Relaxed structures: amorphous SiO2/HfO2 with an oxide layer of 50% Ho and 50% Sc

Each slab has the added oxide between SiO2 below and HfO2 above. Learned potentials melted, quenched and relaxed it. DFT then relaxed only its middle, for up to 12 steps.

A slab (Hf24Ho4O108Sc4Si24), relaxed in r2SCAN:
164
Lattice="10.5 0 0 0 10.5 0 0 0 29" pbc="T T F"
O 6.974 1.133 5.245
O 4.211 0.313 5.425
O 9.504 0.503 5.435
O 8.792 3.213 5.434
O 1.548 0.157 5.469
Si 8.408 1.641 5.833
O 10.424 8.464 5.963
Si 5.689 0.572 6.095
Si 2.854 0.858 6.141
O 9.564 5.928 6.083
Si 0.152 10.073 6.128
O 3.076 2.492 6.216
Si 8.686 4.574 6.38
O 7.142 5.053 6.361
O 6.045 9.573 6.59
Si 9.586 7.378 6.86
O 4.683 4.481 6.978
O 8.088 7.968 6.959
O 5.433 1.809 7.132
Si 4.251 2.934 7.278
Si 5.97 5.375 7.425
O 8.391 1.663 7.468
O 5.741 6.997 7.504
Si 6.633 8.383 7.502
O 2.651 0.529 7.751
O 0.504 2.255 7.806
O 0.215 10.229 7.764
O 9.149 4.119 7.874
Si 9.465 2.589 8.27
Si 1.196 0.878 8.385
O 10.138 7.206 8.393
O 3.826 2.789 8.817
O 6.43 4.784 8.861
O 6.766 9.087 8.944
O 9.217 2.247 9.827
O 1.393 0.798 9.942
Si 0.189 7.162 9.907
O 1.738 3.704 10.136
O 1.464 8.092 10.066
Si 3.307 3.45 10.174
O 4.15 4.843 10.315
Si 5.766 4.916 10.338
Si 6.388 9.766 10.349
O 6.173 0.907 10.357
O 0.217 5.635 10.497
O 9.627 7.815 11.026
O 5.191 8.86 11.005
O 6.309 3.575 11.09
O 6.085 6.306 11.117
Sc 1.086 9.781 11.116
Si 0.862 4.401 11.309
Si 9.581 1.921 11.381
Si 6.604 2.039 11.45
O 7.611 9.682 11.42
O 3.613 2.584 11.516
O 10.101 0.49 11.793
O 10.365 3.256 11.923
Si 5.343 7.519 11.942
O 8.083 2.001 12.138
O 1.797 4.832 12.564
Si 9.881 7.433 12.601
O 2.341 10.24 12.594
O 4.047 7.094 12.749
O 5.815 1.706 12.873
O 0.935 7.737 12.935
Si 7.653 9.23 12.943
O 9.428 5.994 13.124
O 6.486 8.004 13.086
Hf 4.034 2.397 13.368
O 9.01 8.547 13.423
Sc 2.304 6.474 13.463
Si 1.906 0.052 14.062
O 7.227 10.188 14.175
O 4.087 4.089 14.399
O 0.326 0.241 14.479
O 2.7 1.462 14.469
Sc 7.107 1.736 14.527
O 7.459 3.844 14.758
Ho 9.309 5.13 14.977
O 2.354 9.318 15.09
O 1.291 5.639 15.355
Ho 6.485 8.166 15.362
O 5.375 2.079 15.573
Sc 5.851 4.502 15.588
Ho 2.384 3.812 15.71
Si 10.289 1.011 15.766
O 8.757 1.538 15.806
O 5.151 6.491 15.767
O 8.107 6.68 15.807
O 4.911 9.573 15.944
O 0.842 2.238 16.046
Si 3.393 9.387 16.299
O 10.346 0.168 17.208
O 2.999 0.12 17.341
O 9.845 5.234 17.356
O 3.258 5.264 17.378
O 3.153 8.101 17.356
O 3.102 2.675 17.55
O 6.491 5.277 17.535
Ho 1.257 6.534 17.452
O 6.733 0.204 17.562
Hf 5.052 1.403 17.594
O 6.7 2.708 17.647
O 10.001 7.886 17.628
O 6.584 7.927 17.66
Hf 4.858 6.56 17.825
Hf 8.336 6.634 17.835
Hf 1.407 1.494 18.034
Hf 8.34 1.461 17.982
O 10.101 2.525 18.124
Hf 3.141 4.051 19.146
O 1.331 5.109 19.122
Hf 10.163 9.184 19.122
Hf 6.623 9.328 19.122
O 4.813 10.423 19.136
Hf 6.566 4.032 19.198
Hf 10.032 4.168 19.191
Hf 3.088 9.26 19.212
O 1.353 10.433 19.335
O 8.508 10.42 19.274
O 4.824 5.214 19.425
O 8.29 5.229 19.391
O 4.87 2.625 19.468
O 1.425 7.913 19.547
O 4.77 7.905 19.541
O 8.339 7.93 19.594
O 1.565 2.636 19.672
O 8.213 2.671 19.667
O 3.104 3.807 21.269
O 6.615 3.804 21.271
O 10.112 3.806 21.272
O 3.107 9.054 21.264
O 6.616 9.054 21.265
O 10.11 9.055 21.265
O 3.106 1.277 21.463
O 6.612 1.277 21.461
O 10.108 1.278 21.466
O 3.11 6.526 21.464
O 6.608 6.525 21.46
O 10.107 6.525 21.464
Hf 4.859 2.391 21.748
Hf 1.358 7.64 21.746
Hf 4.86 7.641 21.749
Hf 8.359 7.643 21.747
Hf 1.357 2.393 21.755
Hf 8.36 2.395 21.753
Hf 3.107 5.055 22.855
Hf 6.608 5.057 22.855
Hf 10.108 5.055 22.857
Hf 3.107 10.302 22.85
Hf 6.611 10.306 22.851
Hf 10.108 10.303 22.852
O 1.36 3.759 23.231
O 4.855 3.76 23.219
O 8.363 3.76 23.23
O 1.361 9.006 23.221
O 4.86 9.009 23.219
O 8.362 9.009 23.222
O 1.357 0.948 23.281
O 4.859 0.95 23.273
O 8.358 0.952 23.28
O 1.357 6.202 23.278
O 4.86 6.202 23.281
O 8.355 6.204 23.278

A slab (Hf24Ho4O108Sc4Si24), relaxed in r2SCAN:
164
Lattice="10.5 0 0 0 10.5 0 0 0 29" pbc="T T F"
O 3.003 5.303 5.351
O 2.218 7.992 5.385
O 0.328 6.162 5.584
O 0.389 10.054 5.621
O 3.007 0.001 5.914
O 3.948 2.685 5.905
Si 1.937 6.441 5.889
O 8.006 0.011 6.043
O 5.602 4.932 6.131
O 9.13 8.247 6.111
Si 1.809 9.397 6.147
Si 4.059 4.326 6.197
O 8.254 5.712 6.349
Si 9.46 9.825 6.405
Si 9.542 6.713 6.462
Si 3.913 1.186 6.624
O 5.473 0.71 6.78
Si 6.841 5.403 7.129
Si 6.946 0.243 7.286
O 2.064 6.485 7.515
O 3.537 4.511 7.678
O 1.465 8.93 7.71
O 9.767 10.467 7.895
O 6.519 6.773 7.952
O 10.076 6.903 7.989
O 3.166 1.264 8.069
O 7.665 1.368 8.237
O 7.048 4.171 8.184
O 6.835 9.361 8.156
Si 1.074 7.456 8.35
Si 9.141 1.09 8.912
Si 6.793 7.977 9.011
O 5.458 1.939 9.117
O 10.055 2.446 9.147
Si 3.403 4.623 9.242
Si 4.056 1.196 9.446
Si 6.183 3.389 9.392
O 1.975 3.83 9.401
O 4.868 4.237 9.824
O 8.122 7.639 9.849
O 3.248 6.078 9.896
O 1.023 7.434 9.93
O 4.18 10.157 9.886
Si 0.529 3.451 9.993
O 5.653 8.137 10.195
O 9.058 0.425 10.404
O 10.35 4.902 10.389
O 3.415 2.026 10.664
O 7.149 3.215 10.667
Si 0.384 6.353 10.959
Si 4.567 9.054 11.011
O 0.928 2.65 11.384
Si 3.18 6.46 11.47
Si 8.231 7.602 11.476
O 3.349 8.077 11.518
Si 2.341 1.782 11.832
O 9.793 7.196 11.772
O 1.644 6.021 11.925
Si 8.626 0.096 11.951
O 1.936 0.276 11.983
O 7.953 9.113 12.001
Si 7.408 2.869 12.242
O 7.397 6.462 12.214
O 7.545 1.248 12.379
O 4.172 5.644 12.388
O 4.973 9.81 12.382
O 8.827 3.561 12.656
O 9.784 0.056 13.103
O 2.773 2.652 13.149
O 6.339 3.625 13.253
Ho 0.473 3.514 13.41
Sc 7.959 5.247 13.606
Ho 1.325 9.58 13.636
Sc 4.137 4.303 13.759
Si 4.724 9.899 14.013
O 10.009 5.367 14.159
O 0.902 7.544 14.273
O 2.053 4.894 14.353
O 3.223 10.452 14.445
O 5.789 0.456 14.579
Si 0.944 6.002 14.727
O 4.938 8.429 14.657
O 0.716 1.995 14.864
O 7.596 6.667 15.059
Ho 9.385 0.814 15.238
O 8.035 2.471 15.294
O 4.754 5.519 15.342
Sc 2.597 1.772 15.473
O 4.379 2.908 15.459
Hf 6.245 1.978 15.712
O 0.536 9.798 15.723
Hf 5.874 7.166 15.828
Ho 9.512 7.753 15.854
O 8.238 9.527 15.973
O 0.667 6.074 16.334
O 2.377 3.387 16.958
Hf 4.326 4.367 17.06
O 2.444 0.899 17.343
O 6.195 3.375 17.294
O 6.386 0.842 17.431
O 8.812 6.39 17.454
O 6.143 8.429 17.49
O 9.549 0.844 17.57
O 5.923 5.85 17.584
O 9.661 3.733 17.654
Hf 1.005 4.588 17.747
Hf 0.922 10.102 17.704
O 2.885 5.685 17.78
Sc 7.799 4.602 17.873
Hf 7.783 9.888 17.908
O 9.88 8.721 17.97
O 2.216 8.709 18.279
O 4.279 3.274 18.894
Hf 2.698 1.973 19.082
Hf 6.059 2.05 19.091
Hf 9.602 2.196 19.106
Hf 2.568 7.063 19.142
Hf 6.201 7.175 19.105
Hf 9.365 7.219 19.149
O 1.016 3.222 19.306
O 7.79 3.197 19.322
O 0.737 6.119 19.416
O 7.787 8.485 19.429
O 0.853 0.661 19.551
O 7.823 0.707 19.595
O 7.759 5.893 19.63
O 4.363 0.839 19.653
O 4.396 6.517 19.693
O 2.582 1.934 21.274
O 6.079 1.935 21.27
O 9.58 1.937 21.271
O 2.582 7.182 21.257
O 6.085 7.186 21.256
O 9.589 7.182 21.255
O 6.084 4.656 21.449
O 2.585 4.653 21.457
O 9.584 4.655 21.454
O 2.583 9.907 21.461
O 6.082 9.909 21.465
O 9.585 9.909 21.459
Hf 0.835 5.77 21.737
Hf 4.334 5.771 21.736
Hf 7.834 5.773 21.735
Hf 0.834 0.523 21.753
Hf 4.333 0.524 21.757
Hf 7.834 0.524 21.754
Hf 2.583 8.431 22.845
Hf 6.084 8.433 22.846
Hf 9.585 8.432 22.842
Hf 2.584 3.188 22.855
Hf 6.083 3.191 22.85
Hf 9.582 3.189 22.853
O 0.829 1.889 23.227
O 4.335 1.892 23.23
O 7.831 1.895 23.226
O 0.833 7.134 23.213
O 4.337 7.139 23.208
O 7.836 7.14 23.208
O 0.834 4.332 23.271
O 4.335 4.337 23.271
O 7.831 4.338 23.269
O 0.834 9.576 23.274
O 4.33 9.58 23.28
O 7.837 9.581 23.275

A slab (Hf24Ho4O108Sc4Si24), relaxed in r2SCAN:
164
Lattice="10.5 0 0 0 10.5 0 0 0 29" pbc="T T F"
O 0.218 3.483 5.349
O 7.656 1.917 5.423
O 2.867 2.865 5.387
O 5.545 3.432 5.354
O 0.972 0.906 5.486
O 0.403 8.743 5.543
O 8.999 10.304 5.542
O 10.279 6.094 5.66
O 8.203 4.44 5.758
Si 1.363 2.436 5.876
Si 7.058 3.302 5.971
Si 9.795 4.607 6.11
O 2.228 7.192 6.072
Si 0.024 10.211 6.064
Si 4.264 2.882 6.233
Si 7.805 0.562 6.287
Si 0.621 7.326 6.283
O 6.435 10.212 6.283
O 4.045 9.175 6.533
O 4.459 1.349 6.762
Si 3.308 7.849 7.081
Si 5.028 10.358 7.066
O 4.31 6.599 7.371
O 1.403 2.57 7.498
O 6.815 3.069 7.542
O 4.238 3.925 7.491
O 10.083 4.404 7.721
O 0.079 10.281 7.701
O 8.265 0.832 7.833
O 2.075 5.135 7.903
O 0.199 7.421 7.867
Si 3.682 5.298 8.124
Si 1.043 3.939 8.297
O 2.537 8.238 8.47
O 5.268 10.115 8.645
Si 9.358 0.05 8.754
Si 7.038 3.373 9.109
Si 1.115 7.903 9.152
O 6.646 4.899 9.453
O 8.866 9.191 9.47
O 8.552 3.151 9.608
O 3.913 5.595 9.69
O 10.018 1.073 9.799
O 0.746 3.496 9.806
O 5.972 2.43 9.915
Si 5.165 9.497 10.146
O 1.095 6.627 10.165
O 0.982 9.191 10.178
Si 9.922 2.612 10.254
O 8.091 6.795 10.401
O 4.157 8.26 10.535
O 6.566 8.884 10.503
Si 8.068 8.384 10.642
Si 7.061 5.61 10.867
Si 4.197 6.634 10.9
O 4.971 0.292 11.203
Si 6.075 1.598 11.28
O 7.498 0.96 11.476
O 5.662 6.271 11.485
O 10.084 2.678 11.841
Si 1.337 6.503 11.77
Si 1.12 9.496 11.785
O 7.739 4.614 11.893
O 2.973 6.354 11.967
O 8.523 8.623 12.169
O 0.953 7.986 12.422
O 2.45 10.158 12.416
O 10.45 10.438 12.379
O 5.525 2.471 12.589
O 0.266 5.624 12.557
Sc 8.444 0.126 13.004
Sc 9.222 3.994 13.124
Ho 0.998 1.687 13.254
O 3.107 2.156 13.277
Ho 4.333 0.069 13.489
Ho 9.62 7.37 13.705
Si 4.428 2.915 13.753
O 8.46 2.012 13.957
O 6.572 10.483 14.091
O 8.646 5.547 14.291
O 0.324 3.434 14.383
O 4.315 4.334 14.498
O 9.044 9.405 14.704
O 4.87 1.913 15.012
O 4.493 8.986 15.028
O 0.589 0.913 15.228
Hf 7.005 1.788 15.238
O 0.736 7.756 15.188
Sc 4.609 6.027 15.629
O 6.368 6.731 15.602
Ho 7.057 8.96 15.789
O 6.976 3.677 15.86
Hf 0.161 9.648 15.928
Hf 7.946 5.371 16.094
Hf 0.62 3.126 16.291
O 8.751 7.399 16.264
Si 3.589 8.801 16.351
O 2.18 4.651 16.486
O 3.169 7.245 16.471
O 2.323 9.812 16.466
Hf 1.093 6.393 16.619
O 7.459 0.545 16.684
Sc 3.881 3.374 16.662
O 10.042 5.044 16.686
O 2.309 2.139 17.049
O 9.807 2.248 17.406
O 4.822 5.101 17.41
O 4.464 9.415 17.624
O 9.688 9.72 17.689
O 4.736 1.982 17.809
Hf 3.162 0.594 18.038
O 0.604 7.605 18.06
O 7.028 8.539 18.098
Hf 8.66 7.442 18.244
O 7.488 5.807 18.333
Hf 8.569 1.097 18.393
O 7.508 2.755 18.89
Hf 5.638 5.58 19.218
O 1.878 10.361 19.233
Hf 5.65 9.263 19.418
O 6.915 0.307 19.483
Hf 5.815 2.089 19.512
Hf 0.311 9.271 19.486
O 4.397 0.387 19.844
O 4.875 7.34 19.766
O 9.65 0.333 19.948
O 4.822 3.908 19.903
O 9.471 7.699 19.997
O 0.466 2.158 21.58
O 5.715 2.157 21.578
O 0.468 5.659 21.581
O 5.718 5.659 21.58
O 0.467 9.158 21.579
O 5.717 9.157 21.58
O 3.188 2.156 21.774
O 8.439 2.155 21.773
O 3.188 5.654 21.775
O 8.44 5.655 21.775
O 3.189 9.153 21.775
O 8.439 9.155 21.775
Hf 4.302 0.405 22.062
Hf 9.553 0.405 22.062
Hf 4.302 3.904 22.063
Hf 9.554 3.904 22.063
Hf 4.304 7.405 22.064
Hf 9.553 7.406 22.064
Hf 1.717 2.154 23.163
Hf 6.966 2.154 23.163
Hf 1.717 5.653 23.166
Hf 6.967 5.653 23.165
Hf 1.717 9.152 23.165
Hf 6.967 9.153 23.163
O 0.421 0.407 23.537
O 5.67 0.409 23.536
O 0.42 3.907 23.537
O 5.671 3.907 23.535
O 0.42 7.409 23.539
O 5.67 7.408 23.539
O 2.862 0.403 23.586
O 8.112 0.403 23.586
O 2.863 3.903 23.589
O 8.113 3.903 23.588
O 2.862 7.401 23.588
O 8.111 7.403 23.587

A slab (Hf24Ho4O108Sc4Si24), relaxed in r2SCAN:
164
Lattice="10.5 0 0 0 10.5 0 0 0 29" pbc="T T F"
O 1.528 5.65 5.409
O 10.086 7.745 5.508
O 4.692 8.739 5.55
O 2.357 2.89 5.61
O 7.409 8.107 5.597
O 2.846 0.21 5.658
O 0.362 1.265 5.684
O 3.949 4.829 6.034
O 2.122 8.178 6.029
Si 0.961 7.053 6.09
O 8.904 10.155 6.078
Si 1.901 1.433 6.172
Si 2.369 4.428 6.164
Si 8.849 8.543 6.23
O 8.444 2.309 6.31
O 6.804 4.389 6.323
Si 3.306 9.261 6.256
Si 5.981 8.136 6.36
Si 9.491 1.085 6.53
Si 5.364 5.053 6.804
O 5.612 6.641 6.843
Si 8.04 3.655 7.133
O 9.398 4.539 7.385
O 1.598 4.3 7.62
O 0.579 6.617 7.608
O 6.166 9.104 7.668
O 1.927 1.31 7.805
O 8.875 8.168 7.804
O 3.611 9.394 7.856
O 9.86 1.13 8.117
Si 0.256 5.11 8.123
O 5.057 4.369 8.235
O 7.438 3.297 8.61
Si 4.966 9.235 8.747
Si 0.757 1.27 8.922
Si 6.224 4.053 9.339
Si 8.865 8.588 9.4
O 5.038 0.136 9.565
O 0.098 5.19 9.678
O 6.684 5.552 9.696
O 4.866 8.026 9.831
O 1.015 10.454 9.842
O 10.351 8.149 9.851
O 8.575 10.088 9.993
O 0.777 2.408 10.067
O 7.777 7.768 10.29
O 2.431 8.379 10.495
Si 0.975 9.047 10.595
O 5.983 3.198 10.665
Si 7.385 6.331 10.885
Si 3.888 8.233 11.136
Si 5.077 0.395 11.164
O 8.996 1.921 11.154
Si 10.278 5.406 11.213
Si 8.252 0.482 11.337
O 8.699 5.582 11.413
O 6.639 0.557 11.528
Si 0.017 2.414 11.528
O 4.275 1.693 11.716
O 0.22 4.016 11.897
O 4.44 9.576 11.883
O 4.349 4.486 12.046
O 0.65 6.495 11.967
Si 5.126 3.05 12.057
O 6.392 6.392 12.17
O 3.897 7.036 12.201
O 0.564 9.093 12.162
Si 4.887 5.868 12.701
O 8.687 10.469 12.804
O 0.495 1.855 12.954
Si 0.392 7.718 13.036
O 5.927 2.878 13.445
O 9.416 7.498 13.65
O 8.923 3.66 13.784
Ho 7.712 8.884 13.947
Sc 0.575 3.853 14.029
O 1.525 7.638 14.144
O 5.136 5.655 14.256
Sc 7.224 4.334 14.409
Ho 8.898 1.655 14.519
O 2.353 4.553 14.641
O 7.194 0.31 15.147
O 3.786 1.07 15.218
O 0.104 5.402 15.312
O 7.524 6.17 15.316
Hf 2.067 6.316 15.53
O 6.207 8.554 15.466
Hf 5.687 1.6 15.642
O 0.229 2.438 15.563
O 7.3 2.863 15.669
O 8.931 8.879 15.718
Sc 1.984 1.346 15.811
Sc 5.532 6.746 15.924
Hf 9.307 6.808 15.902
O 3.625 7.468 16.075
O 0.744 7.541 16.886
Hf 7.256 9.412 17.023
O 5.624 0.212 17.293
O 5.072 2.627 17.299
O 1.685 10.394 17.286
O 2.203 2.553 17.381
Ho 0.231 3.927 17.352
O 9.132 5.409 17.421
Ho 3.861 9.202 17.446
O 8.936 0.174 17.521
O 2.062 5.241 17.465
O 5.059 5.399 17.454
O 5.845 8.046 17.91
O 8.586 7.996 17.929
Hf 10.423 9.185 17.872
Hf 3.692 3.904 17.977
O 0.006 2.367 18.84
O 3.402 7.705 18.933
Hf 1.915 1.256 19.058
Hf 5.49 1.411 19.052
O 7.184 2.489 19.06
Hf 8.973 6.4 19.119
Hf 5.25 6.538 19.083
Hf 1.776 6.559 19.087
Hf 8.755 1.349 19.158
O 3.609 0.004 19.353
O 0.184 7.791 19.361
O 3.663 2.542 19.463
O 0.175 5.179 19.527
O 7.103 5.72 19.537
O 0.227 10.417 19.535
O 7.097 10.445 19.535
O 3.602 5.224 19.593
O 1.877 1.137 21.198
O 5.378 1.136 21.2
O 8.88 1.139 21.199
O 1.88 6.386 21.197
O 5.379 6.386 21.195
O 8.879 6.388 21.197
O 1.883 3.86 21.393
O 5.381 3.859 21.394
O 8.881 3.861 21.393
O 1.885 9.111 21.395
O 5.381 9.11 21.395
O 8.881 9.111 21.394
Hf 0.132 4.975 21.68
Hf 3.632 4.974 21.681
Hf 7.131 4.975 21.681
Hf 0.133 10.225 21.682
Hf 3.634 10.225 21.685
Hf 7.131 10.225 21.684
Hf 1.882 2.388 22.782
Hf 5.381 2.389 22.784
Hf 8.882 2.389 22.782
Hf 1.882 7.638 22.782
Hf 5.381 7.637 22.782
Hf 8.88 7.639 22.781
O 0.132 1.093 23.154
O 3.629 1.097 23.154
O 7.131 1.096 23.154
O 0.132 3.534 23.205
O 3.632 3.537 23.211
O 7.132 3.537 23.208
O 0.13 6.343 23.152
O 3.633 6.346 23.151
O 7.13 6.345 23.152
O 0.132 8.783 23.205
O 3.632 8.787 23.213
O 7.131 8.786 23.21

A slab (Hf24Ho4O108Sc4Si24), relaxed in r2SCAN:
164
Lattice="10.5 0 0 0 10.5 0 0 0 29" pbc="T T F"
O 2.196 9.582 5.203
O 3.457 1.497 5.343
O 4.907 9.695 5.362
O 2.229 6.995 5.488
O 3.56 4.339 5.585
O 10.252 8.343 5.719
Si 3.481 10.419 5.774
Si 1.383 8.343 5.922
O 7.583 8.795 5.973
Si 3.714 2.834 6.272
Si 2.72 5.62 6.252
Si 6.082 9.27 6.438
O 10.402 2.577 6.483
O 9.355 0.16 6.558
O 1.267 4.969 6.573
Si 9.071 9.065 6.629
O 5.261 2.635 6.793
Si 0.986 3.529 7.247
O 6.335 0.138 7.254
Si 9.438 1.567 7.339
O 5.471 8.047 7.302
O 2.467 2.821 7.369
O 3.37 10.364 7.414
O 7.912 2.169 7.492
O 3.667 6.087 7.499
O 1.453 8.596 7.528
Si 6.341 1.71 7.609
O 9.073 8.654 8.218
Si 4.519 7.212 8.311
Si 2.511 9.425 8.432
O 0.241 3.894 8.62
O 10.253 1.353 8.733
O 9.43 6.233 8.959
O 3.45 8.221 9.022
O 5.826 1.759 9.085
O 5.424 6.423 9.389
Si 9.038 7.697 9.478
O 1.741 10.314 9.562
Si 10.057 4.9 9.693
Si 0.563 0.848 10.048
O 7.55 7.819 10.087
O 8.836 4.046 10.384
Si 5.378 2.009 10.576
Si 6.352 6.896 10.623
O 10.133 8.091 10.585
O 3.844 2.283 10.808
O 0.589 5.382 10.864
O 6.306 3.257 11.043
O 9.984 0.117 11.096
O 0.991 1.99 11.117
O 5.877 0.636 11.356
Si 7.563 4.16 11.418
O 7.014 5.684 11.454
O 5.373 7.77 11.567
Si 10.149 9.138 11.807
O 2.822 4.759 12.331
Si 1.247 5.173 12.342
Ho 2.664 2.497 12.515
O 1.131 9.053 12.5
Ho 9.807 2.213 12.771
O 8.127 3.598 12.818
O 8.94 8.945 12.812
Si 5.746 0.594 12.955
O 0.563 3.876 13.034
Si 5.064 8.089 13.095
O 1.252 6.549 13.285
O 4.45 1.382 13.41
O 3.466 7.925 13.382
O 5.775 9.499 13.495
Si 1.802 8.073 13.601
O 7.111 1.119 13.66
O 5.747 6.893 13.982
O 5.066 3.851 14.286
Ho 3.705 5.419 14.257
Sc 8.071 9.856 14.278
O 9.755 0.64 14.365
O 2.123 1.144 14.466
Ho 6.989 3.261 14.814
O 2.62 3.704 15.095
O 1.576 8.625 15.102
O 7.707 5.407 15.2
Sc 3.988 2.187 15.278
Si 6.793 6.757 15.277
O 7.78 8.062 15.344
O 9.154 2.899 15.48
Si 9.414 1.312 15.837
O 4.189 0.117 15.973
O 2.598 6.025 16.014
Hf 2.114 0.093 16.081
O 8.034 0.43 16.158
O 5.767 2.152 16.27
O 10.263 6.457 16.532
O 5.75 6.726 16.499
Hf 9.052 4.828 16.788
O 0.096 1.073 16.923
Hf 2.087 4.2 16.981
Hf 5.932 0.407 17.066
O 2.638 1.948 17.131
Hf 1.615 7.286 17.165
Sc 8.875 7.969 17.172
O 7.512 3.781 17.471
O 2.672 9.03 17.49
O 0.133 3.727 17.599
O 0.102 8.772 17.619
O 7.028 9.072 17.84
O 8.071 6.338 17.928
O 3.693 3.904 18.143
O 1.843 5.736 18.444
Hf 6.124 6.97 18.46
O 4.052 7.108 18.618
O 4.462 0.267 18.653
O 6.887 1.251 18.7
Hf 3.404 2.008 19.045
Hf 0.066 2.172 18.985
O 1.585 0.568 19.272
Hf 6.958 3.39 19.28
O 5.803 5.251 19.341
Hf 3.639 9.002 19.266
O 9.348 0.504 19.385
Sc 3.614 5.333 19.529
Hf 0.271 9.539 19.452
Hf 7.527 10.021 19.574
O 8.896 8.502 19.823
O 1.784 2.976 19.862
O 8.898 3.03 19.865
O 1.845 8.286 19.933
O 5.627 8.501 19.9
O 5.143 2.73 19.954
O 0.118 9.561 21.535
O 3.615 9.56 21.535
O 7.117 9.561 21.537
O 0.118 4.313 21.553
O 3.617 4.312 21.554
O 7.12 4.314 21.553
O 0.119 1.79 21.744
O 3.622 1.787 21.743
O 7.121 1.79 21.745
O 0.118 7.035 21.736
O 3.619 7.035 21.738
O 7.119 7.035 21.737
Hf 1.871 2.904 22.04
Hf 5.37 2.904 22.04
Hf 8.87 2.905 22.039
Hf 1.869 8.152 22.02
Hf 5.37 8.152 22.019
Hf 8.87 8.151 22.02
Hf 0.12 0.315 23.123
Hf 3.62 0.314 23.123
Hf 7.121 0.315 23.124
Hf 0.119 5.571 23.133
Hf 3.619 5.572 23.134
Hf 7.119 5.572 23.134
O 1.867 4.279 23.508
O 5.369 4.28 23.508
O 8.868 4.279 23.509
O 1.87 9.527 23.488
O 5.368 9.526 23.486
O 8.872 9.524 23.488
O 1.87 1.465 23.559
O 5.372 1.464 23.562
O 8.87 1.464 23.561
O 1.868 6.721 23.553
O 5.369 6.722 23.555
O 8.868 6.721 23.555

A slab (Hf24Ho4O108Sc4Si24), relaxed in r2SCAN:
164
Lattice="10.5 0 0 0 10.5 0 0 0 29" pbc="T T F"
O 2.8 1.732 5.25
O 3.78 4.45 5.343
O 2.109 9.531 5.482
O 5.702 6.305 5.598
O 2.849 6.98 5.675
Si 3.501 2.99 6.032
Si 4.111 5.93 5.993
O 8.087 7.658 6.068
Si 2.239 0.499 6.18
Si 1.842 8.138 6.324
O 0.204 7.961 6.38
O 4.866 2.257 6.522
O 8.111 5.045 6.471
Si 7.133 6.383 6.47
O 0.777 1.049 6.607
O 9.102 10.183 6.585
Si 9.228 8.556 6.838
O 8.94 2.442 6.895
Si 9.775 1.052 7.194
O 2.535 3.349 7.296
O 3.264 0.193 7.461
Si 8.142 3.76 7.496
O 4.159 5.885 7.617
O 6.579 3.515 7.774
O 2.259 8.384 7.893
Si 5.511 2.351 7.996
O 6.653 6.576 8.012
O 4.837 8.443 8.026
O 8.918 8.432 8.428
Si 3.508 9.333 8.355
Si 5.133 6.892 8.461
O 6.283 1.079 8.642
O 9.939 0.973 8.814
O 0.507 3.58 8.839
Si 2.794 3.078 8.866
O 10.234 6.194 8.898
O 8.663 4.085 9.007
O 4.367 2.756 9.065
O 1.994 1.646 9.169
Si 0.475 2.038 9.51
Si 10.041 4.708 9.543
Si 9.575 7.483 9.626
O 6.561 9.294 9.589
O 4.048 10.07 9.721
Si 5.61 0.088 9.8
O 4.942 6.636 10.017
O 2.535 3.788 10.391
O 8.168 7.323 10.408
Si 7.332 8.637 10.797
O 0.022 7.83 10.934
O 0.348 2.392 11.089
O 9.956 4.79 11.122
O 5.823 0.641 11.314
Si 5.519 6.489 11.523
O 8.04 9.855 11.636
Si 1.725 3.196 11.7
O 6.431 5.206 11.749
O 6.351 7.918 11.875
Si 7.009 0.438 12.435
Ho 8.255 4.397 12.415
O 4.239 6.764 12.468
Si 10.287 7.434 12.539
O 2.171 1.925 12.62
O 1.854 4.418 12.81
O 9.004 6.457 12.934
O 7.4 1.92 12.959
O 1.183 6.882 13.183
O 9.81 8.723 13.396
Sc 7.773 8.059 13.658
O 6.71 9.995 13.731
Si 1.893 5.63 13.888
Si 1.563 1.726 14.142
Si 4.548 7.091 14.05
O 6.155 6.707 14.193
O 0.31 2.68 14.479
O 1.334 0.164 14.578
O 8.283 3.901 14.648
O 3.401 5.933 14.575
O 4.207 8.555 14.585
O 2.886 2.032 15.036
Sc 6.936 2.345 15.002
O 1.236 5.125 15.327
O 5.697 3.924 15.415
O 8.172 8.505 15.523
Ho 10.282 9.361 15.476
Ho 3.421 10.336 15.474
O 5.376 0.949 15.816
O 8.196 0.925 15.828
Ho 3.641 3.844 15.836
Hf 9.986 4.015 15.796
Sc 6.805 5.567 15.816
Sc 6.837 9.946 15.798
O 1.236 7.942 16.136
O 8.807 5.796 16.237
O 5.526 6.929 16.601
O 9.905 2.676 17.274
Hf 1.565 6.515 17.405
O 3.716 2.626 17.6
O 3.256 5.137 17.64
O 10.013 10.199 17.605
O 3.721 10.253 17.619
O 6.878 2.465 17.667
O 0.117 4.988 17.733
O 6.837 10.342 17.826
Hf 8.617 1.242 17.9
Hf 5.15 1.305 18.021
O 6.892 5.308 18.017
Hf 8.877 6.232 18.196
Hf 4.816 6.416 18.295
O 2.998 7.54 18.418
O 0.156 7.371 18.605
O 8.271 7.98 18.921
Hf 10.259 9.2 19.301
Hf 3.448 9.252 19.324
O 1.627 2.52 19.411
Hf 0.042 3.639 19.363
Hf 3.259 3.687 19.353
Hf 6.889 3.729 19.36
O 5.259 7.995 19.427
O 8.674 2.588 19.511
Hf 6.843 9.206 19.462
O 5.179 2.614 19.622
O 5.105 0.002 19.821
O 5.057 5.1 19.844
O 8.741 5.108 19.834
O 1.592 9.938 19.766
O 8.617 10.417 19.83
O 1.66 5.048 19.857
O 3.382 3.936 21.494
O 6.882 3.935 21.496
O 10.382 3.937 21.498
O 3.383 9.184 21.495
O 6.882 9.185 21.496
O 10.381 9.186 21.494
O 3.382 1.212 21.691
O 6.883 1.212 21.692
O 10.382 1.213 21.692
O 3.382 6.463 21.692
O 6.884 6.462 21.692
O 10.383 6.464 21.688
Hf 1.631 0.1 21.977
Hf 5.132 0.099 21.979
Hf 8.631 0.101 21.979
Hf 5.132 5.35 21.98
Hf 8.633 5.349 21.979
Hf 1.632 5.35 21.98
Hf 3.382 2.685 23.078
Hf 6.882 2.687 23.08
Hf 10.383 2.686 23.08
Hf 3.383 7.936 23.079
Hf 6.884 7.934 23.079
Hf 10.383 7.935 23.078
O 1.631 1.539 23.502
O 5.132 1.54 23.504
O 8.633 1.541 23.504
O 1.635 3.98 23.452
O 5.128 3.98 23.453
O 8.629 3.982 23.454
O 1.631 6.789 23.504
O 5.133 6.79 23.504
O 8.635 6.789 23.504
O 1.63 9.23 23.45
O 5.132 9.23 23.452
O 8.631 9.23 23.452
